Relaxed structures: I41md NbAs(001) on Fd-3m HfMo2(100)

5 cells of NbAs(001) on 2 of HfMo2(100), with [120] along [001]; the film is strained by −2.4% and −2.4% in the plane and +2.7% along its normal. The learned potential PET-MAD placed the film on the substrate, for up to three pairs of terminations. DFT then relaxed up to 6 Å on each side of the interface, with the rest of the substrate held and the rest of the film rigid, and the same atoms of each slab alone.

The interface (20 As, 14 Hf, 28 Mo and 20 Nb atoms), relaxed in r2SCAN+rVV10:
82
Lattice="5.3282 5.3282 0 -5.3282 5.3282 0 0 0 38.4" pbc="T T F"
Hf 0.024 2.668 7.409
Hf 0.024 7.996 7.409
Mo -2.657 4.07 8.154
Mo 2.671 4.07 8.154
Mo -2.666 6.585 8.152
Mo 2.662 6.585 8.152
Hf -5.319 5.331 9.077
Hf 0.009 5.331 9.077
Mo -1.323 2.664 9.991
Mo 1.336 2.664 9.997
Mo -1.323 7.992 9.991
Mo 1.336 7.993 9.997
Hf -2.661 5.329 10.913
Hf 2.667 5.329 10.913
Mo 0.001 1.327 11.852
Mo 0.001 3.995 11.851
Mo 0.001 6.656 11.852
Mo 0.001 9.323 11.851
Hf -2.664 2.664 12.786
Hf 2.664 2.664 12.786
Mo -3.996 5.328 13.728
Mo -1.332 5.328 13.728
Mo 1.332 5.328 13.728
Mo 3.996 5.328 13.728
Hf 0.008 7.994 14.628
Hf 0.006 2.667 14.721
Mo 2.636 3.953 15.545
Mo 2.709 6.72 15.543
Mo -2.614 4.024 15.632
Mo -2.705 6.637 15.623
Hf 0.007 5.308 16.54
Hf 0.017 0.033 16.562
Mo -1.31 7.878 17.317
Mo 1.278 8.095 17.306
Mo 1.305 2.61 17.679
Mo -1.257 2.766 17.717
Hf 2.695 5.36 18.065
Hf -2.629 5.363 18.71
Mo -0.346 1.117 19.416
Mo 0.484 4.323 19.407
Mo 1.757 7.513 19.568
Mo -1.494 8.636 19.559
Nb 1.716 2.257 20.98
Nb -1.477 3.242 20.987
Nb -0.431 6.5 21.039
Nb 0.671 9.66 21.063
Nb 2.786 5.413 21.16
As -2.541 5.416 22.024
As -0.395 1.164 22.128
As 0.639 4.331 22.12
As 1.698 7.545 22.199
As -1.47 8.602 22.19
Nb 2.249 3.821 24.096
Nb -0.955 4.885 24.069
Nb -4.127 5.94 24.07
Nb 3.324 7.005 24.096
Nb 0.12 8.078 24.13
As 0.123 2.749 25.12
As -3.065 3.819 25.126
As 4.391 4.888 25.131
As 1.18 5.939 25.129
As -2.019 7.007 25.126
Nb -0.409 1.15 27.116
Nb 0.657 4.347 27.116
Nb -2.54 5.413 27.116
Nb 1.723 7.544 27.116
Nb -1.474 8.61 27.116
As 1.722 2.215 28.135
As -1.474 3.28 28.135
As 2.788 5.412 28.135
As -0.409 6.477 28.135
As 0.657 9.674 28.135
Nb 0.124 2.743 30.134
Nb -3.072 3.809 30.134
Nb 4.387 4.875 30.134
Nb 1.19 5.94 30.134
Nb -2.007 7.006 30.134
As 2.254 3.809 31.122
As -0.943 4.875 31.122
As -4.14 5.94 31.122
As 3.319 7.006 31.122
As 0.122 8.072 31.122

The slab of Fd-3m HfMo2(100) alone (14 Hf and 28 Mo atoms), relaxed in r2SCAN+rVV10:
42
Lattice="5.3282 5.3282 0 -5.3282 5.3282 0 0 0 25.6" pbc="T T F"
Hf 0.024 2.668 6.847
Hf 0.024 7.996 6.847
Mo -2.657 4.07 7.592
Mo 2.671 4.07 7.592
Mo -2.666 6.585 7.59
Mo 2.662 6.585 7.59
Hf -5.319 5.331 8.515
Hf 0.009 5.331 8.515
Mo -1.323 2.664 9.429
Mo 1.336 2.664 9.435
Mo -1.323 7.992 9.429
Mo 1.336 7.993 9.435
Hf -2.661 5.329 10.351
Hf 2.667 5.329 10.351
Mo 0.001 1.327 11.29
Mo 0.001 3.995 11.289
Mo 0.001 6.656 11.29
Mo 0.001 9.323 11.289
Hf -2.664 2.664 12.224
Hf 2.664 2.664 12.224
Mo -3.996 5.328 13.166
Mo -1.332 5.328 13.166
Mo 1.332 5.328 13.166
Mo 3.996 5.328 13.166
Hf 0 2.665 14.101
Hf 0 7.992 14.101
Mo -2.665 4 15.056
Mo 2.665 4 15.056
Mo -2.665 6.659 15.057
Mo 2.666 6.658 15.056
Hf 0 0.001 15.97
Hf 0 5.329 15.965
Mo -1.356 2.664 16.973
Mo 1.355 2.664 16.973
Mo -1.354 7.994 16.974
Mo 1.354 7.994 16.974
Hf -2.662 5.329 17.844
Hf 2.662 5.33 17.843
Mo -0.001 1.103 18.689
Mo 0 4.226 18.676
Mo -0.001 6.432 18.686
Mo -0.002 9.556 18.686

The strained slab of I41md NbAs(001) alone (20 As and 20 Nb atoms), relaxed in r2SCAN+rVV10:
40
Lattice="5.3282 5.3282 0 -5.3282 5.3282 0 0 0 23.04" pbc="T T F"
Nb 1.784 2.217 6.514
Nb -1.413 3.282 6.514
Nb 2.849 5.414 6.514
Nb -0.348 6.479 6.514
Nb 0.718 9.676 6.514
As -0.348 1.151 7.43
As 0.718 4.348 7.43
As -2.479 5.414 7.43
As 1.784 7.545 7.43
As -1.413 8.611 7.43
Nb 2.317 3.815 9.415
Nb -0.88 4.881 9.415
Nb -4.077 5.946 9.415
Nb 3.382 7.012 9.415
Nb 0.185 8.078 9.415
As 0.185 2.749 10.446
As -3.012 3.815 10.446
As 4.448 4.881 10.446
As 1.251 5.946 10.446
As -1.946 7.012 10.446
Nb -0.347 1.151 12.421
Nb 0.718 4.348 12.421
Nb -2.479 5.414 12.421
Nb 1.784 7.545 12.421
Nb -1.413 8.611 12.421
As 1.784 2.216 13.44
As -1.413 3.281 13.44
As 2.849 5.413 13.44
As -0.348 6.478 13.44
As 0.718 9.675 13.44
Nb 0.185 2.744 15.439
Nb -3.011 3.81 15.439
Nb 4.448 4.875 15.439
Nb 1.251 5.941 15.439
Nb -1.946 7.007 15.439
As 2.315 3.81 16.428
As -0.882 4.875 16.428
As -4.079 5.941 16.428
As 3.38 7.007 16.428
As 0.183 8.072 16.428

The interface (20 As, 14 Hf, 28 Mo and 20 Nb atoms), relaxed in r2SCAN+rVV10:
82
Lattice="5.3282 5.3282 0 -5.3282 5.3282 0 0 0 38.4" pbc="T T F"
Mo -2.67 6.685 7.282
Mo 2.658 6.685 7.282
Hf 0.003 0.067 8.052
Hf 0.003 5.395 8.052
Mo -1.339 2.65 8.792
Mo 1.343 2.651 8.796
Mo -1.339 7.978 8.792
Mo 1.343 7.979 8.796
Hf -2.661 5.337 9.764
Hf 2.667 5.337 9.764
Mo 0.002 1.338 10.725
Mo 0.002 3.992 10.653
Mo 0.002 6.666 10.725
Mo 0.002 9.32 10.653
Hf -2.665 2.675 11.633
Hf 2.664 2.675 11.633
Mo -3.996 5.328 12.56
Mo -1.332 5.328 12.56
Mo 1.332 5.328 12.56
Mo 3.996 5.328 12.56
Hf 0 2.664 13.502
Hf 0 7.992 13.502
Mo -2.664 4 14.444
Mo 2.656 3.979 14.438
Mo 2.661 6.657 14.449
Mo -2.662 6.662 14.46
Hf -0.003 5.333 15.427
Hf -0.01 10.643 15.377
Mo -1.278 2.692 16.306
Mo 1.29 7.972 16.304
Mo 1.336 2.662 16.356
Mo -1.344 7.955 16.37
Hf 2.563 5.293 17.191
Hf -2.573 5.365 17.268
Mo 0.006 1.314 18.144
Mo -0.113 9.25 18.167
Mo 0.042 4.095 18.429
Mo 0.033 6.615 18.509
Hf -2.594 2.717 18.794
Hf 2.56 2.639 19.183
Mo 3.613 5.638 19.731
Mo -3.94 4.992 19.761
Nb -1.759 5.79 21.033
Nb 1.372 4.799 21.087
Nb 0.192 1.671 21.19
Nb -0.62 8.984 21.231
Nb 2.412 7.948 21.486
As 2.461 2.627 22.113
As -0.739 3.78 22.27
As -3.919 4.866 22.34
As 3.511 5.768 22.337
As 0.282 6.81 22.271
Nb 0.871 3.179 24.197
Nb -1.301 7.426 24.206
Nb -2.337 4.247 24.264
Nb 5.119 5.304 24.261
Nb 1.907 6.359 24.256
As -1.268 2.113 25.27
As 2.982 4.226 25.273
As -0.213 5.3 25.277
As -3.412 6.381 25.278
As 0.839 8.489 25.272
Nb 2.45 2.638 27.261
Nb -0.747 3.704 27.261
Nb -3.944 4.769 27.261
Nb 3.516 5.835 27.261
Nb 0.319 6.901 27.261
As 0.319 1.571 28.28
As 1.384 4.768 28.28
As -1.813 5.834 28.28
As 2.45 7.965 28.28
As -0.747 9.031 28.28
Nb -1.279 2.1 30.279
Nb 2.983 4.231 30.279
Nb -0.214 5.297 30.279
Nb -3.411 6.362 30.279
Nb 0.852 8.494 30.279
As 0.85 3.165 31.268
As -2.347 4.231 31.268
As 5.112 5.297 31.268
As 1.915 6.362 31.268
As -1.282 7.428 31.268

The interface (20 As, 14 Hf, 28 Mo and 20 Nb atoms), relaxed in r2SCAN+rVV10:
82
Lattice="5.3282 5.3282 0 -5.3282 5.3282 0 0 0 38.4" pbc="T T F"
Mo -2.656 4.164 7.477
Mo 2.672 4.164 7.477
Mo -2.656 6.458 7.497
Mo 2.673 6.458 7.497
Hf -5.318 5.33 8.351
Hf 0.011 5.33 8.351
Mo -1.319 2.666 9.21
Mo 1.333 2.67 9.207
Mo -1.319 7.994 9.21
Mo 1.333 7.999 9.207
Hf -2.658 5.327 10.194
Hf 2.67 5.327 10.194
Mo 0.003 1.328 11.085
Mo 0.003 3.996 11.091
Mo 0.003 6.657 11.085
Mo 0.003 9.324 11.091
Hf -2.664 2.665 12.035
Hf 2.665 2.665 12.035
Mo -3.996 5.328 12.971
Mo -1.332 5.328 12.971
Mo 1.332 5.328 12.971
Mo 3.996 5.328 12.971
Hf 0 2.664 13.912
Hf 0 7.992 13.912
Mo -2.669 3.989 14.832
Mo -2.66 6.668 14.831
Mo 2.672 4.008 14.863
Mo 2.656 6.65 14.862
Hf 0.024 5.337 15.812
Hf 5.302 5.322 15.812
Mo 1.29 2.65 16.707
Mo -1.292 2.681 16.707
Mo -1.321 7.988 16.733
Mo 1.319 8.001 16.733
Hf -2.665 5.33 17.521
Hf 2.663 5.33 17.742
Mo -0.168 1.173 18.657
Mo 0.166 4.159 18.657
Mo 0.093 6.711 18.723
Mo -0.098 9.275 18.725
Hf -2.433 3.062 19.233
Hf -2.899 7.599 19.233
Nb -4.285 4.897 20.944
Nb -1.049 5.771 20.943
Nb -0.003 2.669 21.075
Nb 3.264 3.921 21.083
Nb 2.057 6.75 21.086
As -2.204 3.684 22.016
As -3.13 6.985 22.016
As -0.004 7.999 22.006
As 0.999 4.748 22.133
As 4.323 5.92 22.134
Nb -2.667 5.335 24.005
Nb 0.533 6.417 24.046
Nb -0.54 9.581 24.047
Nb -1.617 2.153 24.059
Nb 1.611 3.188 24.059
As 0.533 1.067 25.072
As -0.539 4.274 25.072
As 2.661 5.335 25.084
As -1.597 7.449 25.073
As 1.591 8.548 25.073
Nb -2.134 3.736 27.058
Nb 1.063 4.802 27.058
Nb 4.26 5.868 27.058
Nb -3.2 6.933 27.058
Nb -0.003 7.999 27.058
As -0.004 2.671 28.077
As 3.193 3.736 28.077
As -4.267 4.802 28.077
As -1.07 5.868 28.077
As 2.127 6.933 28.077
Nb 0.524 1.073 30.076
Nb -0.541 4.27 30.076
Nb 2.656 5.335 30.076
Nb -1.607 7.466 30.076
Nb 1.59 8.532 30.076
As -1.607 2.136 31.064
As 1.59 3.202 31.064
As -2.673 5.333 31.064
As 0.524 6.399 31.064
As -0.541 9.596 31.064
